Relaxed point defects in AgCd2GaSe2S2 (Cm)

Each is one defect in a periodic cell, named by the atoms that it adds and removes. Nearby atoms may have rearranged, and its site needn't be the most stable one. Unless it was free, the lattice is the bulk crystal's, which may come from another functional.

P in place of one S atom (Ag6Cd12Ga6PS11Se12, charge +1), loosely relaxed in r2SCAN+rVV10:
48
Lattice="4.3397 -6.0694 6.5022 4.3397 6.0694 6.5022 -10.6486 -6.0694 6.4925" pbc="T T T"
Ga -1.602 -1.982 2.724
P -1.189 0.199 3.766
Se -5.493 -4.071 5.349
Se 2.036 -1.986 5.349
Se 2.124 2.097 5.468
Cd 0.434 -3.981 5.578
Cd 0.496 0.095 5.675
Ag -3.036 -4.063 6.304
S 4.495 3.753 7.851
S -3.058 -5.98 7.952
S -3.224 -2.157 8.02
S 4.414 -0.251 8.185
Se 0.308 -3.878 8.3
Se -6.979 -6.099 8.387
Se 0.417 0.039 8.355
S 4.168 -4.789 8.647
Cd -0.894 -6.057 9.212
Cd -8.45 -8.123 9.296
Cd -1.114 -1.894 9.337
Cd -0.918 2.11 9.33
Ga -4.776 -6.043 9.376
Cd -8.37 -4.134 9.436
Ga 2.565 0.078 9.421
Ga -4.919 -2.071 9.482
Ga 2.258 -3.806 9.604
S -4.657 -8.023 10.721
S 2.669 2.114 10.662
S -4.816 -4.1 10.789
S 2.599 -1.871 10.834
S -4.859 0.007 10.757
Se -0.98 -6.036 11.749
Se -1.209 -2.003 11.859
Se 6.346 0.075 11.951
Cd -2.65 -4.105 12.149
Cd 4.818 -1.999 12.094
Cd -2.551 -8.024 12.211
Cd -2.754 0.02 12.189
Ag -6.181 -7.444 12.531
Ag 1.171 -1.899 12.946
Ag -6.202 -0.289 12.921
Ag -6.078 -4.499 12.963
Ag 0.863 -6.02 13.564
S 1.251 -3.859 14.551
Se 4.848 -2.002 14.804
Se -2.752 -8.122 14.912
Se -2.636 -4.068 14.876
Cd -4.026 -6.039 15.923
Ga -0.489 -4.012 15.952

P in place of one S atom (Ag12Cd24Ga12PS23Se24, charge -1), relaxed in r2SCAN+rVV10:
96
Lattice="3.1544 12.1388 -6.4973 -3.1544 12.1388 6.4973 14.9883 0 0.0098" pbc="T T T"
P 10.804 12.137 -5.156
S 3.206 10.108 -4.99
S 3.203 14.163 -4.989
Se 6.763 12.138 -4.576
Se 14.28 10.16 -4.527
Se 14.279 14.113 -4.525
Cd 12.824 8.13 -3.684
Cd 5.358 10.101 -3.667
Ga 9.064 12.137 -3.729
Cd 5.356 14.175 -3.668
Cd 12.824 16.144 -3.683
Ga 16.465 10.097 -3.551
Cd 12.699 12.136 -3.616
Ga 8.977 8.077 -3.53
Ga 16.463 14.171 -3.547
Ga 8.977 16.2 -3.529
S 8.973 6.038 -2.215
S 1.475 8.074 -2.212
S 8.966 10.084 -2.241
S 1.492 12.134 -2.218
S 8.967 14.191 -2.242
S 1.474 16.198 -2.212
S 8.973 18.239 -2.213
Se 12.607 4.013 -1.115
Se 5.141 6.061 -1.137
Se 12.627 8.097 -1.141
Se 5.154 10.113 -1.128
Se 12.659 12.138 -1.069
Se 5.154 14.163 -1.129
Se 12.628 16.179 -1.14
Se 5.141 18.214 -1.137
Se 12.608 20.262 -1.116
Cd 3.581 4.045 -0.803
Cd 11.1 6.066 -0.795
Cd 3.604 8.09 -0.804
Cd 11.079 10.128 -0.837
Cd 3.607 12.138 -0.806
Cd 11.08 14.148 -0.838
Cd 3.603 16.185 -0.804
Cd 11.1 18.209 -0.795
Cd 3.582 20.231 -0.803
Cd 11.034 2.005 -0.721
Cd 11.036 22.27 -0.722
Ag 7.572 6.117 -0.058
Ag 0.05 8.092 -0.05
Ag 7.597 10.124 -0.067
Ag 7.597 14.153 -0.07
Ag 7.57 18.159 -0.056
Ag 7.582 2.019 0.033
Ag 0.046 4.042 -0.045
Ag 0.097 12.137 -0.037
Ag 0.051 16.181 -0.049
Ag 0.047 20.23 -0.047
Ag 7.584 22.258 0.028
S 7.526 4.126 1.51
S 0.032 6.069 1.501
S 7.548 8.118 1.506
S 0.035 10.108 1.508
S 7.54 12.138 1.5
S 0.034 14.165 1.509
S 7.548 16.157 1.507
S 0.032 18.204 1.502
S 7.526 20.152 1.51
Se 3.635 4.06 1.912
Se 11.106 6.058 1.923
Se 3.625 8.094 1.906
Se 11.115 10.116 1.905
Se 3.624 12.138 1.91
Se 11.116 14.159 1.904
Se 3.626 16.181 1.906
Se 11.106 18.215 1.924
Se 3.634 20.216 1.912
Cd 2.184 6.069 2.823
Cd 9.683 8.096 2.846
Cd 2.183 10.115 2.831
Cd 9.679 12.138 2.838
Cd 2.183 14.161 2.831
Cd 9.684 16.177 2.847
Cd 2.185 18.206 2.823
Ga 13.292 6.07 2.944
Ga 5.819 8.119 2.938
Ga 13.29 10.12 2.949
Ga 5.814 12.138 2.94
Ga 5.82 16.154 2.939
Ga 13.293 18.204 2.944
Ga 13.29 14.152 2.951
S -1.699 8.09 4.275
S 5.8 10.109 4.274
S -1.675 12.136 4.29
S 5.798 14.165 4.275
S -1.7 16.184 4.275
Se 1.997 10.094 5.366
Se 9.444 12.138 5.371
Se 1.998 14.182 5.366
Cd 0.477 12.138 5.724
Ag -3.122 12.136 6.455

One Ga vacancy (Ag8Cd16Ga7S16Se16), relaxed in r2SCAN+rVV10:
63
Lattice="3.1544 8.0925 -6.4973 6.3088 0 -12.9947 -5.5251 16.185 -19.5017" pbc="T T T"
S 2.307 20.193 -34.762
Cd 4.457 20.141 -33.372
Ag 0.879 20.25 -32.564
Ag 0.898 24.176 -32.576
S 0.878 18.21 -31.046
S 0.895 22.218 -30.965
Cd 3.173 18.022 -29.917
S -0.853 16.181 -28.288
S -0.795 20.238 -28.253
Se 2.835 18.19 -27.376
Se 2.776 14.11 -27.289
Cd 1.304 16.168 -26.906
Cd 1.426 20.306 -26.874
Ag 5.122 14.438 -26.13
Ag -2.231 20.171 -26.089
S 5.334 12.34 -24.755
S -2.303 18.136 -24.57
S -2.31 22.183 -24.565
Se 1.363 12.086 -24.183
Se 1.319 16.06 -24.197
Ga 3.64 12.185 -23.301
Cd 7.364 12.155 -23.277
Cd -0.159 18.048 -23.255
Cd -0.077 14.054 -23.134
Ga 3.468 16.01 -23.071
S 3.917 9.981 -22.345
S 3.494 14.022 -21.83
S -4.066 16.15 -21.782
Se -0.399 18.058 -20.729
Se -0.089 14.183 -20.579
Cd 5.683 9.998 -20.401
Cd -1.961 15.986 -20.356
Ag -5.468 16.169 -19.524
Ag 1.458 10.33 -19.073
S 2.049 8.184 -18.002
S 1.861 12.424 -17.869
Se -1.823 15.988 -17.758
Se 5.668 6.057 -17.677
Se 5.63 10.165 -17.683
Se -1.862 11.944 -17.655
Ag 0.616 14.764 -17.653
Cd 4.272 8.096 -16.765
Cd 4.123 12.167 -16.78
Cd -3.253 14.063 -16.835
Ga 7.823 6.03 -16.607
Ga 0.218 11.9 -16.364
S 0.312 9.85 -15.156
S 0.213 13.793 -15.109
Se 4.033 3.963 -14.242
Se 4.044 7.946 -14.234
Cd 2.44 5.959 -13.914
Cd 2.53 9.986 -13.89
Ag -1.2 10.216 -13.094
Se 2.408 6.115 -11.184
Se 2.503 10.118 -11.176
S -1.341 8.914 -10.846
Ga 4.674 2.037 -10.107
Ga 4.61 6.058 -10.115
Cd 1.078 8.183 -10.121
Se 0.912 3.914 -7.741
Se 0.802 7.883 -7.618
Cd -0.778 5.832 -7.416
Ga 1.515 1.991 -3.611

One interstitial H atom (Ag6Cd12Ga6HS12Se12, charge +1), loosely relaxed in r2SCAN+rVV10:
49
Lattice="4.3397 -6.0694 6.5022 4.3397 6.0694 6.5022 -10.6486 -6.0694 6.4925" pbc="T T T"
Ga -1.673 -1.988 2.844
S -1.715 -0.014 4.245
Se 2.02 -1.981 5.34
Se -5.502 -4.129 5.361
Se 1.977 2.029 5.377
Cd 0.502 -4.021 5.609
Cd 0.42 0.004 5.642
Ag -3.098 -3.281 5.972
Ag -3.074 -0.203 6.479
H -3.377 -5.13 7.494
S 4.39 4.064 7.927
S 4.382 -4.071 8.002
S 4.398 -0.022 8.001
S -3.058 -2.14 8.125
S -3.167 -6.318 8.161
Se 0.495 -4.031 8.336
Se -7.053 -6.059 8.407
Se 0.468 0.003 8.364
Cd -8.505 -8.092 9.299
Cd -8.491 -4.03 9.343
Cd -0.979 1.998 9.323
Cd -0.826 -6.026 9.367
Ga 2.655 -4.066 9.422
Ga -4.883 -2.082 9.447
Cd -0.854 -2.025 9.382
Ga 2.643 -0.023 9.38
Ga -4.99 -6.14 9.592
S 2.656 -2.032 10.739
S -4.832 -0.044 10.749
S 2.748 2.073 10.657
S -4.853 -8.165 10.802
S -4.855 -4.104 10.818
Se -1.15 -6.13 11.876
Se -1.174 -2.082 11.893
Se 6.34 -0.011 11.867
Cd -2.705 -8.157 12.17
Cd -2.717 -4.116 12.216
Cd 4.767 -2.016 12.177
Cd -2.74 -0.081 12.201
Ag 1.273 -2.232 12.861
Ag -6.221 0.025 12.912
Ag -6.257 -8.122 12.987
Ag -6.27 -4.083 12.978
S 1.227 -4.15 14.484
Se -2.682 -8.115 14.88
Se -2.702 -4.053 14.907
Se 4.786 -2.039 14.885
Cd -4.116 -6.094 15.831
Ga -0.518 -4.115 15.899

One interstitial H atom (Ag6Cd12Ga6HS12Se12, charge -1), loosely relaxed in r2SCAN+rVV10:
49
Lattice="4.3397 -6.0694 6.5022 4.3397 6.0694 6.5022 -10.6486 -6.0694 6.4925" pbc="T T T"
Ga -1.692 -2.027 2.919
S -1.736 -0.02 4.281
Se -5.459 -4.047 5.298
Se 1.973 -2.02 5.258
Se 1.974 2.01 5.34
Cd 0.414 -4.035 5.661
Cd 0.413 -0.007 5.66
Ag 4.324 -2.029 6.481
Ag -3.191 -3.966 6.624
Ag -3.195 -0.076 6.642
S -3.11 -6.153 7.912
S 4.329 4.038 7.935
S 4.376 -4.056 8.022
S 4.376 -0.002 8.023
Se -7.006 -6.097 8.303
S -3.253 -2.028 8.25
Se 0.443 -4.038 8.381
Se 0.441 -0.003 8.38
Cd -8.485 -8.091 9.198
Cd -1 -6.106 9.263
Cd -8.411 -4.085 9.293
Cd -0.996 -2.021 9.35
Cd -1.003 2.065 9.262
Ga -4.815 -6.241 9.395
Ga 2.63 -4.081 9.42
Ga 2.629 0.024 9.418
Ga -4.924 -2.036 9.821
S 2.651 -2.025 10.711
S -4.817 -8.095 10.795
S -4.88 -4.452 10.751
S 2.605 2.037 10.782
H -5.086 -2.012 11.421
Se -1.114 -6.073 11.803
Se 6.314 0.018 11.843
Se -1.287 -2.024 11.869
Cd -2.789 -4.119 12.102
Cd 4.777 -2.02 12.115
Cd -2.793 0.068 12.1
Cd -2.652 -8.093 12.249
Ag 1.202 -2.017 12.781
Ag -6.221 -4.096 12.901
Ag -6.218 0.031 12.904
S 1.225 -3.956 14.415
Se -2.668 -4.017 14.805
Se 4.83 -2.021 14.84
Se -2.644 -8.094 14.968
Cd -4.07 -6.033 15.796
Ga -0.478 -3.884 15.9
S -0.545 -5.677 17.25

One interstitial H atom (Ag6Cd12Ga6HS12Se12, atomic moments summing to 0.6 μB), loosely relaxed in r2SCAN+rVV10:
49
Lattice="4.3397 -6.0694 6.5022 4.3397 6.0694 6.5022 -10.6486 -6.0694 6.4925" pbc="T T T"
Ga -1.674 -1.995 2.847
S -1.729 -0.014 4.244
Se 2.015 -1.986 5.303
Se 1.966 2.012 5.346
Se -5.441 -4.147 5.357
Cd 0.513 -4.032 5.619
Cd 0.407 -0.01 5.641
Ag -3.053 -3.256 5.974
Ag -3.105 -0.178 6.488
H -3.363 -5.074 7.562
S 4.38 4.078 7.923
S 4.368 -4.07 8.002
S 4.389 -0.024 7.976
S -3.215 -6.299 8.145
S -3.106 -2.133 8.11
Se 0.468 -4.027 8.341
Se -7.022 -6.074 8.405
Se 0.459 -0.007 8.365
Cd -8.473 -8.115 9.251
Cd -0.877 -6.037 9.33
Cd -8.462 -4.042 9.303
Cd -1.017 1.99 9.313
Ga 2.642 -4.069 9.418
Cd -0.924 -2.017 9.365
Ga 2.645 -0.037 9.367
Ga -4.868 -2.057 9.567
Ga -4.993 -6.143 9.749
S 2.762 2.052 10.647
S 2.66 -2.033 10.729
S -4.83 -8.236 10.819
S -4.859 -4.051 10.836
S -4.814 -0.021 10.774
Se -1.168 -6.137 11.843
Se 6.343 -0.023 11.83
Se -1.163 -2.079 11.883
Cd -2.691 -8.198 12.186
Cd -2.728 -4.107 12.207
Cd 4.772 -2.026 12.17
Cd -2.733 -0.068 12.219
Ag 1.276 -2.186 12.871
Ag -6.208 0.04 12.893
Ag -6.245 -8.131 12.961
Ag -6.271 -4.063 12.967
S 1.21 -4.125 14.47
Se -2.654 -8.121 14.875
Se -2.669 -4.071 14.886
Se 4.783 -2.048 14.885
Cd -4.098 -6.102 15.781
Ga -0.491 -4.119 15.987
